Relaxed surfaces of LaBO3 (Pnma)

Miller indices refer to the conventional cell with roughly a = 5.8 Å, b = 5.1 Å, c = 8.2 Å. A slab's termination, or an adsorbate's site, needn't be the most stable one. Unless it was free, the lattice is the bulk crystal's, which may come from another functional.

A (010) slab (12 B, 12 La and 36 O atoms), relaxed in r2SCAN+rVV10:
60
Lattice="5.8143 0 0 0 8.2428 0 0 0 30.7619" pbc="T T F"
O 3.976 1.476 7.96
O 1.069 2.645 7.96
B 0.698 1.863 8.977
B 3.605 2.259 8.977
O 0.696 0.494 9.12
O 3.603 3.627 9.12
La 1.447 4.503 9.173
La 4.354 7.862 9.173
O 3.355 1.567 10.223
O 0.448 2.554 10.223
O 5.381 5.617 10.3
O 2.474 6.747 10.3
O 2.299 4.712 11.547
B 2.433 6.083 11.501
B 5.34 6.281 11.501
O 5.206 7.652 11.547
La 1.503 0.706 11.57
La 4.41 3.415 11.57
O 5.311 5.578 12.683
O 2.404 6.786 12.683
O 3.461 1.448 12.948
O 0.554 2.674 12.948
O 0.576 0.605 14.121
B 0.504 1.972 14.128
B 3.411 2.149 14.128
O 3.483 3.516 14.121
La 1.417 4.819 14.092
La 4.324 7.545 14.092
O 3.42 1.458 15.315
O 0.512 2.664 15.315
O 5.302 5.579 15.447
O 2.395 6.785 15.447
O 2.331 4.726 16.64
B 2.403 6.093 16.634
B 5.31 6.271 16.634
O 5.238 7.638 16.64
La 1.49 0.698 16.67
La 4.397 3.424 16.67
O 5.26 5.569 17.814
O 2.353 6.795 17.814
O 3.41 1.457 18.079
O 0.503 2.664 18.079
O 0.608 0.591 19.215
O 3.516 3.531 19.215
La 1.404 4.827 19.192
La 4.311 7.537 19.192
B 0.474 1.962 19.261
B 3.381 2.159 19.261
O 3.34 1.495 20.462
O 0.433 2.626 20.462
O 5.367 5.689 20.539
O 2.46 6.675 20.539
La 1.46 0.381 21.589
La 4.367 3.74 21.589
O 2.211 4.616 21.642
O 5.119 7.749 21.642
B 2.209 5.984 21.785
B 5.117 6.38 21.785
O 4.746 5.598 22.802
O 1.838 6.766 22.802

A (010) slab (12 B, 12 La and 36 O atoms), relaxed in r2SCAN+rVV10:
60
Lattice="5.8143 0 0 0 8.2428 0 0 0 30.9443" pbc="T T F"
O 2.833 4.937 6.942
B 2.636 5.827 7.807
La 4.611 3.559 8.181
O 2.466 6.573 8.81
O 5.339 5.438 9.031
O 3.798 1.441 9.151
O 0.682 2.695 9.201
B 0.515 1.93 10.339
B 3.433 2.1 10.287
O 3.395 3.496 10.281
La 4.347 7.503 10.321
O 0.499 0.575 10.444
La 1.277 4.801 10.497
O 3.305 1.45 11.491
O 0.413 2.66 11.535
O 2.375 6.774 11.696
O 5.193 5.545 11.792
La 1.414 0.688 12.877
La 4.313 3.38 12.93
O 2.262 4.731 12.921
B 2.37 6.101 12.899
O 5.158 7.623 12.932
B 5.224 6.26 12.965
O 5.202 5.573 14.15
O 2.321 6.804 14.072
O 3.35 1.443 14.287
O 0.437 2.661 14.284
O 0.49 0.61 15.49
B 0.414 1.974 15.474
B 3.321 2.148 15.47
O 3.398 3.512 15.455
La 1.337 4.815 15.467
La 4.244 7.549 15.477
O 3.344 1.46 16.66
O 0.443 2.678 16.657
O 2.295 6.791 16.794
O 5.228 5.56 16.872
La 1.406 0.741 18.015
O 2.251 4.741 18.012
B 2.317 6.104 17.98
B 5.277 6.263 18.045
O 5.17 7.633 18.024
La 4.322 3.433 18.067
O 5.282 5.59 19.248
O 2.286 6.819 19.152
O 3.32 1.462 19.409
O 0.398 2.671 19.453
La 4.184 7.563 20.447
O 3.406 3.546 20.5
B 3.422 2.191 20.605
La 1.44 4.862 20.623
O 0.488 0.625 20.664
B 0.526 2.022 20.657
O 3.589 1.426 21.743
O 0.891 2.68 21.793
O 2.432 6.926 21.914
O 5.373 5.791 22.135
La 1.704 0.562 22.763
B 5.543 6.537 23.137
O 5.74 7.427 24.002

A (010) slab (16 B, 16 La and 48 O atoms), relaxed in r2SCAN+rVV10 with the first 24 atoms held:
80
Lattice="5.8143 0 0 0 8.2428 0 0 0 35.8634" pbc="T T F"
O 3.424 1.455 15.29
O 0.517 2.667 15.29
O 5.297 5.576 15.472
O 2.39 6.788 15.472
La 1.492 0.696 16.656
La 4.399 3.426 16.656
O 2.332 4.728 16.656
B 2.414 6.093 16.656
B 5.321 6.271 16.656
O 5.239 7.636 16.656
O 5.297 5.576 17.841
O 2.39 6.788 17.841
O 3.424 1.455 18.023
O 0.517 2.667 18.023
O 0.575 0.607 19.207
B 0.493 1.972 19.207
B 3.4 2.149 19.207
O 3.482 3.515 19.207
La 1.415 4.817 19.207
La 4.322 7.547 19.207
O 3.424 1.455 20.391
O 0.517 2.667 20.391
O 5.297 5.576 20.574
O 2.39 6.788 20.574
O 3.988 1.478 7.952
O 1.081 2.643 7.952
B 0.703 1.859 8.966
B 3.61 2.262 8.966
O 0.701 0.49 9.11
O 3.609 3.632 9.11
La 1.449 4.501 9.171
La 4.357 7.863 9.171
O 3.353 1.572 10.211
O 0.446 2.549 10.211
O 5.384 5.615 10.305
O 2.477 6.749 10.305
O 2.299 4.711 11.545
B 2.436 6.082 11.504
B 5.343 6.282 11.504
O 5.206 7.653 11.545
La 1.506 0.704 11.56
La 4.413 3.417 11.56
O 5.316 5.582 12.688
O 2.409 6.782 12.688
O 3.465 1.453 12.928
O 0.558 2.668 12.928
O 0.575 0.601 14.111
B 0.507 1.969 14.108
B 3.414 2.152 14.108
O 3.482 3.52 14.111
La 1.414 4.818 14.097
La 4.322 7.546 14.097
La 1.493 0.697 21.766
La 4.4 3.424 21.766
O 2.332 4.722 21.753
B 2.401 6.09 21.755
B 5.308 6.274 21.755
O 5.239 7.642 21.753
O 5.256 5.575 22.935
O 2.349 6.79 22.935
O 3.405 1.46 23.175
O 0.498 2.661 23.175
O 0.608 0.59 24.318
O 3.515 3.531 24.318
La 1.401 4.826 24.303
La 4.309 7.538 24.303
B 0.471 1.961 24.36
B 3.379 2.161 24.36
O 3.337 1.494 25.559
O 0.43 2.628 25.559
O 5.369 5.693 25.652
O 2.461 6.671 25.652
La 1.458 0.379 26.693
La 4.365 3.742 26.693
O 2.206 4.611 26.754
O 5.113 7.753 26.754
B 2.204 5.98 26.897
B 5.111 6.384 26.897
O 4.734 5.6 27.911
O 1.826 6.765 27.911
